Relaxed structures: Cm ScAl3N4(010) [wurtzite (11-20)] on I-42d CuGaSe2(103)

2 cells of ScAl3N4(010) on 2 of CuGaSe2(103), with [001] along [010]; the film is strained by +0.0% and −0.7% in the plane and +0.4% along its normal. The learned potential PET-MAD placed the film on the substrate, for up to three pairs of terminations. DFT then relaxed up to 6 Å on each side of the interface, with the rest of the substrate held and the rest of the film rigid, and the same atoms of each slab alone.

The interface (72 Al, 32 Cu, 32 Ga, 96 N, 24 Sc and 64 Se atoms), relaxed in r2SCAN+rVV10:
320
Lattice="5.5943 0 0 0 20.0888 0 0 0 57.6" pbc="T T F"
Se 3.852 9.321 7.182
Se 1.055 19.365 7.182
Se 4.085 5.571 7.821
Se 1.288 15.615 7.821
Cu 2.649 0.664 7.893
Cu 5.447 10.708 7.893
Cu 5.125 7.651 8.289
Cu 2.328 17.696 8.289
Ga 5.162 3.937 8.991
Ga 2.365 13.981 8.991
Se 4.246 1.71 9.089
Se 1.448 11.754 9.089
Ga 2.873 9.735 9.293
Ga 0.076 19.779 9.293
Se 1.408 7.808 9.722
Se 4.205 17.852 9.722
Cu 3.032 5.923 9.936
Cu 0.235 15.968 9.936
Se 1.428 4.074 10.494
Se 4.225 14.119 10.494
Cu 2.714 2.082 10.927
Cu 5.512 12.126 10.927
Se 1.384 0.133 11.306
Se 4.181 10.177 11.306
Ga 0.028 8.256 11.652
Ga 2.825 18.3 11.652
Se 4.163 6.341 12.033
Se 1.366 16.385 12.033
Ga 0 4.428 12.437
Ga 2.797 14.472 12.437
Se 4.196 2.483 12.809
Se 1.399 12.527 12.809
Cu 0 0.574 13.206
Cu 2.797 10.618 13.206
Se 1.42 8.691 13.59
Se 4.217 18.736 13.59
Cu 2.797 6.765 13.974
Cu 0 16.809 13.974
Se 1.399 4.856 14.37
Se 4.196 14.9 14.37
Ga 2.797 2.911 14.743
Ga 0 12.955 14.743
Se 1.377 0.984 15.127
Se 4.174 11.028 15.127
Ga 0 9.101 15.511
Ga 2.797 19.146 15.511
Se 4.196 7.157 15.884
Se 1.399 17.201 15.884
Cu 0 5.248 16.28
Cu 2.797 15.292 16.28
Se 4.217 3.321 16.664
Se 1.42 13.365 16.664
Cu 0 1.394 17.049
Cu 2.797 11.438 17.049
Se 1.399 9.53 17.445
Se 4.196 19.574 17.445
Ga 2.797 7.585 17.817
Ga 0 17.629 17.817
Se 1.377 5.658 18.202
Se 4.174 15.702 18.202
Ga 2.797 3.731 18.586
Ga 0 13.775 18.586
Se 1.399 1.786 18.958
Se 4.196 11.83 18.958
Cu 0 9.921 19.355
Cu 2.797 19.966 19.355
Se 4.217 7.995 19.739
Se 1.42 18.039 19.739
Cu 0 6.068 20.123
Cu 2.797 16.112 20.123
Se 4.196 4.159 20.52
Se 1.399 14.203 20.52
Ga 0 2.214 20.892
Ga 2.797 12.258 20.892
Se 4.174 0.287 21.276
Se 1.377 10.331 21.276
Ga 2.797 8.405 21.661
Ga 0 18.449 21.661
Se 1.399 6.46 22.033
Se 4.196 16.504 22.033
Cu 2.797 4.551 22.429
Cu 0 14.595 22.429
Se 1.42 2.624 22.814
Se 4.217 12.668 22.814
Cu 2.797 0.697 23.198
Cu 0 10.741 23.198
Se 4.196 8.832 23.594
Se 1.399 18.877 23.594
Ga 0 6.888 23.966
Ga 2.797 16.932 23.966
Se 4.174 4.961 24.351
Se 1.377 15.005 24.351
Ga 0 3.034 24.735
Ga 2.797 13.078 24.735
Se 4.196 1.089 25.108
Se 1.399 11.133 25.108
Cu 2.797 9.225 25.504
Cu 0 19.269 25.504
Se 1.488 7.252 25.942
Se 4.17 17.375 25.87
Cu 5.493 15.429 26.157
Cu 2.988 5.395 26.469
Se 4.245 13.464 26.582
Se 1.426 3.516 26.693
Ga 2.805 1.571 27.051
Ga 0.062 11.508 27.086
Se 1.382 19.719 27.321
Se 4.271 9.538 27.354
Ga 2.663 17.725 27.757
Ga 0.182 7.672 27.966
Cu 2.537 14.069 28.097
Se 1.118 15.935 28.114
Se 4.391 5.746 28.477
Cu 0.172 3.804 28.742
Se 1.55 12.083 28.918
Se 4.217 1.948 28.956
Cu 5.343 19.961 29.002
Cu 2.961 10.05 29.343
Se 3.982 18.152 29.663
Se 1.671 8.04 29.992
Se 3.769 14.479 30.042
Ga 5.55 16.31 30.356
Se 5.024 10.4 30.54
Ga 5.304 12.775 30.534
Ga 2.999 6.047 30.559
Se 1.678 4.05 30.715
Ga 2.771 1.74 30.932
Se 0.975 0.212 30.966
Sc 3.183 9.132 32.33
Sc 3.219 18.956 32.305
N 5.059 3.25 32.433
N 5.224 13.209 32.411
N 3.503 5.972 32.506
N 3.418 0.996 32.601
Al 5.229 1.446 32.687
Al 3.5 4.074 32.683
Al 3.6 14.191 32.686
N 5.033 8.549 32.94
N 3.305 10.968 32.946
Al 5.046 11.404 32.906
N 3.565 15.992 32.866
Al 5.197 16.796 32.939
Al 5.109 6.785 32.953
N 5.055 18.599 32.966
Sc 0.587 3.919 33.979
N 2.254 8.383 34.03
Sc 0.651 14.055 34.037
Al 2.408 6.561 34.143
N 2.3 18.49 34.055
N 0.675 1.058 34.241
Al 2.539 1.586 34.199
N 2.606 3.499 34.192
N 0.599 6.011 34.202
N 2.629 13.549 34.187
Al 2.497 16.62 34.236
Al 0.582 9.107 34.272
N 0.612 11.033 34.327
Al 2.442 11.659 34.344
N 0.681 16.103 34.3
Al 0.612 19.195 34.255
Sc 3.422 9.036 35.625
N 5.206 3.452 35.717
N 3.452 6.066 35.728
N 5.213 13.493 35.706
Sc 3.455 19.06 35.661
N 3.451 1.064 35.781
Al 5.292 1.579 35.811
Al 3.469 4.1 35.775
Al 5.336 6.623 35.848
Al 3.483 14.195 35.791
N 5.411 8.512 35.886
N 3.412 11.115 35.889
Al 5.242 11.619 35.874
N 3.491 16.149 35.855
Al 5.369 16.709 35.873
N 5.454 18.605 35.885
N 2.445 8.476 37.337
N 0.696 1.083 37.4
Al 2.575 1.629 37.388
N 2.668 3.538 37.386
Sc 0.658 4.013 37.355
N 0.663 6.092 37.411
Al 2.512 6.603 37.385
Al 0.701 9.141 37.409
N 0.681 11.108 37.421
Al 2.546 11.688 37.437
N 2.653 13.594 37.392
Sc 0.654 14.09 37.361
N 0.679 16.155 37.438
Al 2.522 16.664 37.426
N 2.446 18.542 37.358
Al 0.711 19.208 37.419
N 3.461 1.12 38.999
Al 5.325 1.578 38.999
N 5.22 3.442 39
Al 3.495 4.112 39
N 3.499 6.076 38.999
Al 5.365 6.673 38.999
N 5.459 8.581 38.999
Sc 3.461 9.088 39
N 3.461 11.165 38.999
Al 5.325 11.623 38.999
N 5.22 13.487 39
Al 3.495 14.156 39
N 3.499 16.121 38.999
Al 5.365 16.717 38.999
N 5.459 18.625 38.999
Sc 3.461 19.132 39
N 0.702 1.054 40.606
Al 2.568 1.65 40.606
N 2.662 3.558 40.606
Sc 0.664 4.066 40.607
N 0.663 6.142 40.606
Al 2.528 6.601 40.606
N 2.423 8.465 40.607
Al 0.698 9.134 40.607
N 0.702 11.099 40.606
Al 2.568 11.695 40.606
N 2.662 13.603 40.606
Sc 0.664 14.11 40.607
N 0.663 16.187 40.606
Al 2.528 16.645 40.606
N 2.423 18.509 40.607
Al 0.698 19.178 40.607
N 3.461 1.12 42.213
Al 5.325 1.578 42.213
N 5.22 3.442 42.214
Al 3.495 4.112 42.214
N 3.499 6.076 42.213
Al 5.365 6.673 42.212
N 5.459 8.581 42.213
Sc 3.461 9.088 42.214
N 3.461 11.165 42.213
Al 5.325 11.623 42.213
N 5.22 13.487 42.214
Al 3.495 14.156 42.214
N 3.499 16.121 42.213
Al 5.365 16.717 42.212
N 5.459 18.625 42.213
Sc 3.461 19.132 42.214
N 0.702 1.054 43.82
Al 2.568 1.65 43.819
N 2.662 3.558 43.82
Sc 0.664 4.066 43.821
N 0.663 6.142 43.82
Al 2.528 6.601 43.82
N 2.423 8.465 43.821
Al 0.698 9.134 43.82
N 0.702 11.099 43.82
Al 2.568 11.695 43.819
N 2.662 13.603 43.82
Sc 0.664 14.11 43.821
N 0.663 16.187 43.82
Al 2.528 16.645 43.82
N 2.423 18.509 43.821
Al 0.698 19.178 43.82
N 3.461 1.12 45.427
Al 5.325 1.578 45.426
N 5.22 3.442 45.428
Al 3.495 4.112 45.427
N 3.499 6.076 45.427
Al 5.365 6.673 45.426
N 5.459 8.581 45.427
Sc 3.461 9.088 45.427
N 3.461 11.165 45.427
Al 5.325 11.623 45.426
N 5.22 13.487 45.428
Al 3.495 14.156 45.427
N 3.499 16.121 45.427
Al 5.365 16.717 45.426
N 5.459 18.625 45.427
Sc 3.461 19.132 45.427
N 0.687 1.056 47.014
Al 2.555 1.643 46.976
N 2.646 3.549 47.022
N 0.65 6.122 46.998
Al 2.503 6.6 46.989
Al 0.707 9.131 47.017
N 0.687 11.1 47.014
Al 2.555 11.688 46.976
N 2.646 13.593 47.022
N 0.65 16.166 46.998
Al 2.503 16.644 46.989
Al 0.707 19.176 47.017
Sc 0.639 4.05 47.084
N 2.446 8.475 47.084
Sc 0.639 14.094 47.084
N 2.446 18.519 47.084
N 3.462 1.068 48.57
Al 5.286 1.579 48.619
N 3.459 6.074 48.612
Al 5.33 6.598 48.624
N 5.468 8.509 48.626
N 3.462 11.112 48.57
Al 5.286 11.623 48.619
N 3.459 16.119 48.612
Al 5.33 16.642 48.624
N 5.468 18.554 48.626
N 5.186 3.443 48.745
Al 3.441 4.117 48.668
N 5.186 13.487 48.745
Al 3.441 14.161 48.668
Sc 3.483 9.031 48.766
Sc 3.483 19.076 48.766
Al 2.352 1.742 49.866
Al 2.352 11.787 49.866
Al 2.27 6.654 49.963
Al 0.876 9.226 49.997
Al 2.27 16.698 49.963
Al 0.876 19.27 49.997
N 0.717 0.987 50.084
N 0.637 5.934 50.087
N 0.717 11.032 50.084
N 0.637 15.979 50.087
N 2.512 3.504 50.163
N 2.512 13.548 50.163
Sc 0.577 3.997 50.445
N 2.417 8.399 50.371
Sc 0.577 14.041 50.445
N 2.417 18.444 50.371

The strained slab of Cm ScAl3N4(010) [wurtzite (11-20)] alone (72 Al, 96 N and 24 Sc atoms), relaxed in r2SCAN+rVV10:
192
Lattice="5.5943 0 0 0 20.0888 0 0 0 32" pbc="T T F"
N 5.208 3.358 7.021
Sc 3.359 9.017 6.954
N 5.208 13.402 7.021
Sc 3.359 19.061 6.954
N 3.438 0.894 7.344
N 3.516 5.988 7.334
N 5.287 8.518 7.276
N 3.438 10.939 7.344
N 3.516 16.032 7.333
N 5.287 18.563 7.276
Al 3.665 4.187 7.4
Al 3.665 14.231 7.4
Al 5.069 1.615 7.454
Al 5.069 11.66 7.454
Al 5.142 6.756 7.563
Al 5.142 16.8 7.563
Sc 0.688 3.996 8.63
Sc 0.689 14.04 8.63
N 2.381 8.448 8.651
Al 0.649 9.135 8.748
N 2.381 18.492 8.651
Al 0.649 19.179 8.748
N 0.664 1.042 8.807
Al 2.532 1.57 8.798
N 2.666 3.477 8.787
Al 2.489 6.59 8.791
N 0.664 11.087 8.807
Al 2.532 11.614 8.798
N 2.666 13.521 8.787
Al 2.489 16.634 8.791
N 0.667 6.069 8.853
N 0.667 16.114 8.853
N 5.237 3.447 10.31
Sc 3.456 9.056 10.284
N 5.237 13.492 10.309
Sc 3.456 19.1 10.284
N 3.447 1.085 10.419
Al 5.295 1.572 10.417
Al 3.5 4.113 10.392
N 3.489 6.079 10.407
N 5.462 8.556 10.4
N 3.447 11.129 10.419
Al 5.295 11.617 10.417
Al 3.501 14.158 10.392
N 3.489 16.123 10.407
N 5.462 18.601 10.4
Al 5.365 6.656 10.452
Al 5.365 16.7 10.452
N 0.699 1.066 11.991
Al 2.571 1.64 11.996
N 2.667 3.543 11.986
Sc 0.667 4.038 11.955
N 0.679 6.113 12.015
Al 2.53 6.607 11.999
N 2.446 8.48 11.952
Al 0.709 9.148 11.982
N 0.699 11.11 11.991
Al 2.571 11.684 11.996
N 2.667 13.588 11.986
Sc 0.667 14.083 11.955
N 0.679 16.158 12.015
Al 2.53 16.651 12
N 2.446 18.525 11.952
Al 0.709 19.192 11.982
N 3.468 1.12 13.588
Al 5.332 1.578 13.588
N 5.227 3.443 13.589
Al 3.502 4.112 13.589
N 3.506 6.077 13.588
Al 5.372 6.673 13.588
N 5.466 8.581 13.588
Sc 3.468 9.088 13.589
N 3.468 11.165 13.588
Al 5.332 11.623 13.588
N 5.227 13.487 13.589
Al 3.502 14.156 13.589
N 3.506 16.121 13.588
Al 5.372 16.717 13.588
N 5.466 18.625 13.588
Sc 3.468 19.133 13.589
N 0.709 1.054 15.195
Al 2.575 1.65 15.194
N 2.669 3.558 15.195
Sc 0.671 4.066 15.196
N 0.67 6.142 15.195
Al 2.535 6.601 15.195
N 2.43 8.465 15.196
Al 0.705 9.134 15.195
N 0.709 11.099 15.195
Al 2.575 11.695 15.194
N 2.669 13.603 15.195
Sc 0.671 14.11 15.196
N 0.67 16.187 15.195
Al 2.535 16.645 15.195
N 2.43 18.509 15.196
Al 0.705 19.178 15.195
N 3.468 1.12 16.802
Al 5.332 1.578 16.802
N 5.227 3.443 16.803
Al 3.502 4.112 16.802
N 3.506 6.077 16.802
Al 5.372 6.673 16.801
N 5.466 8.581 16.802
Sc 3.468 9.088 16.802
N 3.468 11.165 16.802
Al 5.332 11.623 16.802
N 5.227 13.487 16.803
Al 3.502 14.156 16.802
N 3.506 16.121 16.802
Al 5.372 16.717 16.801
N 5.466 18.625 16.802
Sc 3.468 19.133 16.802
N 0.709 1.054 18.409
Al 2.575 1.65 18.408
N 2.669 3.558 18.409
Sc 0.671 4.066 18.409
N 0.67 6.142 18.409
Al 2.535 6.601 18.409
N 2.43 8.465 18.41
Al 0.705 9.134 18.409
N 0.709 11.099 18.409
Al 2.575 11.695 18.408
N 2.669 13.603 18.409
Sc 0.671 14.11 18.409
N 0.67 16.187 18.409
Al 2.535 16.645 18.409
N 2.43 18.509 18.41
Al 0.705 19.178 18.409
N 3.468 1.12 20.016
Al 5.332 1.578 20.015
N 5.227 3.443 20.017
Al 3.502 4.112 20.016
N 3.506 6.077 20.016
Al 5.372 6.673 20.015
N 5.466 8.581 20.016
Sc 3.468 9.088 20.016
N 3.468 11.165 20.016
Al 5.332 11.623 20.015
N 5.227 13.487 20.017
Al 3.502 14.156 20.016
N 3.506 16.121 20.016
Al 5.372 16.717 20.015
N 5.466 18.625 20.016
Sc 3.468 19.133 20.016
N 0.694 1.056 21.603
Al 2.562 1.643 21.565
N 2.653 3.549 21.611
N 0.657 6.122 21.586
Al 2.51 6.6 21.578
Al 0.714 9.132 21.605
N 0.694 11.1 21.603
Al 2.562 11.688 21.565
N 2.653 13.593 21.611
N 0.657 16.166 21.586
Al 2.51 16.644 21.578
Al 0.714 19.176 21.605
Sc 0.646 4.05 21.673
N 2.453 8.475 21.673
Sc 0.646 14.094 21.673
N 2.453 18.519 21.673
N 3.47 1.068 23.159
Al 5.293 1.579 23.207
N 3.466 6.075 23.201
Al 5.337 6.598 23.213
N 5.475 8.509 23.214
N 3.47 11.112 23.159
Al 5.293 11.623 23.207
N 3.466 16.119 23.201
Al 5.337 16.642 23.213
N 5.475 18.554 23.214
N 5.193 3.443 23.334
Al 3.448 4.117 23.257
N 5.193 13.487 23.334
Al 3.448 14.161 23.257
Sc 3.49 9.031 23.355
Sc 3.49 19.076 23.355
Al 2.359 1.742 24.455
Al 2.359 11.787 24.455
Al 2.277 6.654 24.552
Al 0.883 9.226 24.585
Al 2.277 16.699 24.552
Al 0.883 19.27 24.585
N 0.724 0.987 24.673
N 0.644 5.934 24.676
N 0.724 11.032 24.673
N 0.644 15.979 24.676
N 2.519 3.504 24.752
N 2.519 13.548 24.752
Sc 0.584 3.997 25.034
N 2.424 8.4 24.96
Sc 0.584 14.041 25.034
N 2.424 18.444 24.96

The interface (72 Al, 32 Cu, 32 Ga, 96 N, 24 Sc and 64 Se atoms), relaxed in r2SCAN+rVV10:
320
Lattice="5.5943 0 0 0 20.0888 0 0 0 57.6" pbc="T T F"
Se 4.053 0.865 6.957
Se 1.255 10.91 6.957
Se 1.378 7.05 7.801
Se 4.175 17.095 7.801
Ga 2.309 9.265 8.048
Ga 5.106 19.309 8.048
Se 1.384 3.21 8.71
Se 4.181 13.255 8.71
Cu 2.961 1.285 9.012
Ga 2.435 5.297 8.965
Cu 0.164 11.33 9.012
Ga 5.233 15.341 8.965
Se 4.207 9.44 9.525
Se 1.41 19.485 9.525
Cu 0.094 7.519 9.796
Cu 2.891 17.563 9.796
Se 4.308 5.599 10.37
Se 1.51 15.644 10.37
Ga 0.019 3.526 10.665
Ga 2.817 13.57 10.665
Se 4.153 1.66 11.08
Se 1.356 11.704 11.08
Ga 2.824 9.808 11.47
Ga 0.027 19.852 11.47
Se 1.391 7.875 11.816
Se 4.189 17.919 11.816
Cu 2.785 5.951 12.205
Cu 5.582 15.996 12.205
Se 1.42 4.018 12.617
Se 4.217 14.062 12.617
Cu 2.797 2.091 13.002
Cu 0 12.135 13.002
Se 1.399 0.182 13.398
Se 4.196 10.226 13.398
Ga 0 8.282 13.77
Ga 2.797 18.326 13.77
Se 4.174 6.355 14.154
Se 1.377 16.399 14.154
Ga 0 4.428 14.539
Ga 2.797 14.472 14.539
Se 4.196 2.483 14.911
Se 1.399 12.527 14.911
Cu 0 0.574 15.307
Cu 2.797 10.618 15.307
Se 1.42 8.691 15.692
Se 4.217 18.736 15.692
Cu 2.797 6.765 16.076
Cu 0 16.809 16.076
Se 1.399 4.856 16.472
Se 4.196 14.9 16.472
Ga 2.797 2.911 16.845
Ga 0 12.955 16.845
Se 1.377 0.984 17.229
Se 4.174 11.028 17.229
Ga 0 9.101 17.613
Ga 2.797 19.146 17.613
Se 4.196 7.157 17.986
Se 1.399 17.201 17.986
Cu 0 5.248 18.382
Cu 2.797 15.292 18.382
Se 4.217 3.321 18.766
Se 1.42 13.365 18.766
Cu 0 1.394 19.151
Cu 2.797 11.438 19.151
Se 1.399 9.53 19.547
Se 4.196 19.574 19.547
Ga 2.797 7.585 19.919
Ga 0 17.629 19.919
Se 1.377 5.658 20.303
Se 4.174 15.702 20.303
Ga 2.797 3.731 20.688
Ga 0 13.775 20.688
Se 1.399 1.786 21.06
Se 4.196 11.83 21.06
Cu 0 9.921 21.456
Cu 2.797 19.966 21.456
Se 4.217 7.995 21.841
Se 1.42 18.039 21.841
Cu 0 6.068 22.225
Cu 2.797 16.112 22.225
Se 4.196 4.159 22.621
Se 1.399 14.203 22.621
Ga 0 2.214 22.994
Ga 2.797 12.258 22.994
Se 4.174 0.287 23.378
Se 1.377 10.331 23.378
Ga 2.797 8.405 23.762
Ga 0 18.449 23.762
Se 1.399 6.46 24.135
Se 4.196 16.504 24.135
Cu 2.797 4.551 24.531
Cu 0 14.595 24.531
Se 1.42 2.624 24.915
Se 4.217 12.668 24.915
Cu 2.797 0.697 25.3
Cu 0 10.741 25.3
Se 4.196 8.832 25.696
Se 1.399 18.877 25.696
Ga 2.785 16.936 26.012
Ga 0.09 6.91 26.232
Se 1.336 15.03 26.399
Se 4.207 4.99 26.558
Ga 2.677 13.054 26.714
Ga 0.114 3.111 26.951
Se 4.294 1.105 27.113
Se 1.416 11.033 27.101
Cu 2.751 9.071 27.567
Cu 5.588 19.251 27.614
Se 4.168 17.309 27.974
Se 1.438 7.273 28.301
Cu 5.548 15.333 28.301
Se 4.069 13.493 28.617
Cu 3.055 5.438 28.682
Ga 5.364 11.438 28.815
Se 1.601 3.47 28.921
Ga 2.978 1.469 29.085
Se 4.102 9.52 29.546
Ga 2.314 17.574 29.463
Se 1.381 19.718 29.496
Cu 2.036 13.869 29.748
Se 1.016 15.845 30.348
Ga 0.115 7.891 30.489
Se 1.158 11.882 30.608
Se 4.606 5.745 30.666
Se 4.35 1.744 30.976
Cu 0.28 3.649 30.953
Cu 3.088 10.563 31.309
Cu 5.443 19.79 31.494
N 0.663 8.222 32.331
Sc 2.643 4.085 32.515
Sc 2.606 14.228 32.589
N 0.644 18.439 32.609
N 0.672 3.539 32.928
Al 0.612 6.364 32.893
N 2.338 5.963 33.044
Al 2.272 8.966 32.969
N 2.502 16.146 33.042
Al 0.773 16.64 33.016
N 2.221 0.878 33.129
Al 0.636 1.723 33.14
N 2.366 10.819 33.077
Al 0.765 11.83 33.099
Al 2.247 19.194 33.102
N 0.823 13.634 33.182
Sc 5.2 8.997 34.136
N 3.593 13.454 34.241
N 3.498 3.443 34.257
Sc 5.204 19.14 34.306
Al 3.328 1.587 34.444
Al 5.225 4.096 34.4
N 5.16 6.046 34.42
N 3.251 8.449 34.429
N 5.258 11.056 34.413
Al 3.445 11.603 34.425
N 5.152 1.111 34.53
Al 3.297 6.554 34.463
Al 5.276 14.187 34.476
N 5.24 16.139 34.462
Al 3.386 16.689 34.523
N 3.255 18.579 34.51
N 0.634 8.483 35.823
Sc 2.418 4.033 35.905
Sc 2.422 14.059 35.858
N 0.661 18.546 35.944
N 0.41 3.562 36.039
Al 0.568 6.594 35.994
Al 2.38 9.156 35.992
N 2.408 11.112 36.018
N 2.365 1.11 36.085
Al 0.49 1.664 36.097
N 2.402 6.102 36.076
Al 0.522 11.674 36.059
N 0.425 13.568 36.104
N 2.438 16.139 36.083
Al 0.61 16.666 36.056
Al 2.38 19.245 36.063
Sc 5.215 9.042 37.543
Al 3.342 1.621 37.65
N 3.431 3.494 37.585
Al 5.162 4.164 37.616
N 5.17 6.134 37.602
Al 3.287 6.679 37.628
N 3.195 8.588 37.6
N 5.201 11.118 37.628
Al 3.351 11.643 37.627
N 3.417 13.517 37.567
Al 5.155 14.19 37.63
N 5.178 16.158 37.621
Al 3.306 16.72 37.641
N 3.209 18.628 37.634
Sc 5.204 19.126 37.591
N 5.183 1.111 37.658
N 2.361 1.076 39.218
Al 0.495 1.672 39.218
N 0.401 3.58 39.218
Sc 2.399 4.087 39.219
N 2.399 6.164 39.218
Al 0.535 6.622 39.218
N 0.64 8.486 39.219
Al 2.365 9.155 39.219
N 2.361 11.12 39.218
Al 0.495 11.716 39.218
N 0.401 13.624 39.218
Sc 2.399 14.132 39.219
N 2.399 16.208 39.218
Al 0.535 16.666 39.218
N 0.64 18.53 39.219
Al 2.365 19.2 39.219
N 5.196 1.142 40.825
Al 3.332 1.6 40.825
N 3.437 3.464 40.826
Al 5.162 4.133 40.826
N 5.158 6.098 40.825
Al 3.292 6.694 40.825
N 3.198 8.602 40.825
Sc 5.196 9.11 40.826
N 5.196 11.186 40.825
Al 3.332 11.644 40.825
N 3.437 13.508 40.826
Al 5.162 14.178 40.826
N 5.158 16.142 40.825
Al 3.292 16.738 40.825
N 3.198 18.646 40.825
Sc 5.196 19.154 40.826
N 2.361 1.076 42.432
Al 0.495 1.672 42.431
N 0.401 3.58 42.432
Sc 2.399 4.087 42.433
N 2.399 6.164 42.432
Al 0.535 6.622 42.432
N 0.64 8.486 42.433
Al 2.365 9.155 42.432
N 2.361 11.12 42.432
Al 0.495 11.716 42.431
N 0.401 13.624 42.432
Sc 2.399 14.132 42.433
N 2.399 16.208 42.432
Al 0.535 16.666 42.432
N 0.64 18.53 42.433
Al 2.365 19.2 42.432
N 5.196 1.142 44.039
Al 3.332 1.6 44.039
N 3.437 3.464 44.04
Al 5.162 4.133 44.039
N 5.158 6.098 44.039
Al 3.292 6.694 44.038
N 3.198 8.602 44.039
Sc 5.196 9.11 44.04
N 5.196 11.186 44.039
Al 3.332 11.644 44.039
N 3.437 13.508 44.04
Al 5.162 14.178 44.039
N 5.158 16.142 44.039
Al 3.292 16.738 44.038
N 3.198 18.646 44.039
Sc 5.196 19.154 44.04
N 2.361 1.076 45.646
Al 0.495 1.672 45.645
N 0.401 3.58 45.646
Sc 2.399 4.087 45.646
N 2.399 6.164 45.646
Al 0.535 6.622 45.646
N 0.64 8.486 45.647
Al 2.365 9.155 45.646
N 2.361 11.12 45.646
Al 0.495 11.716 45.645
N 0.401 13.624 45.646
Sc 2.399 14.132 45.646
N 2.399 16.208 45.646
Al 0.535 16.666 45.646
N 0.64 18.53 45.647
Al 2.365 19.2 45.646
N 5.21 1.121 47.217
Al 3.357 1.599 47.208
Al 5.153 4.131 47.236
N 5.173 6.099 47.233
Al 3.305 6.687 47.195
N 3.215 8.592 47.241
N 5.21 11.166 47.217
Al 3.357 11.643 47.208
Al 5.153 14.175 47.236
N 5.173 16.144 47.233
Al 3.305 16.732 47.195
N 3.215 18.637 47.241
N 3.414 3.474 47.303
Sc 5.221 9.094 47.303
N 3.414 13.518 47.303
Sc 5.221 19.138 47.303
N 2.401 1.074 48.831
Al 0.53 1.597 48.843
N 0.392 3.509 48.845
N 2.397 6.111 48.789
Al 0.574 6.623 48.838
N 2.401 11.118 48.831
Al 0.53 11.641 48.843
N 0.392 13.553 48.845
N 2.397 16.156 48.789
Al 0.574 16.667 48.838
Al 2.419 9.16 48.887
Al 2.419 19.205 48.887
Sc 2.377 4.03 48.985
N 0.674 8.486 48.964
Sc 2.377 14.075 48.985
N 0.674 18.531 48.964
Al 3.508 6.786 50.085
Al 3.508 16.83 50.085
Al 3.59 1.653 50.182
Al 4.984 4.225 50.216
Al 3.59 11.698 50.182
Al 4.984 14.269 50.216
N 5.222 0.934 50.306
N 5.143 6.031 50.303
N 5.222 10.978 50.306
N 5.143 16.075 50.303
N 3.348 8.547 50.382
N 3.348 18.592 50.382
N 3.443 3.399 50.59
N 3.443 13.443 50.59
Sc 5.283 9.04 50.664
Sc 5.283 19.085 50.664
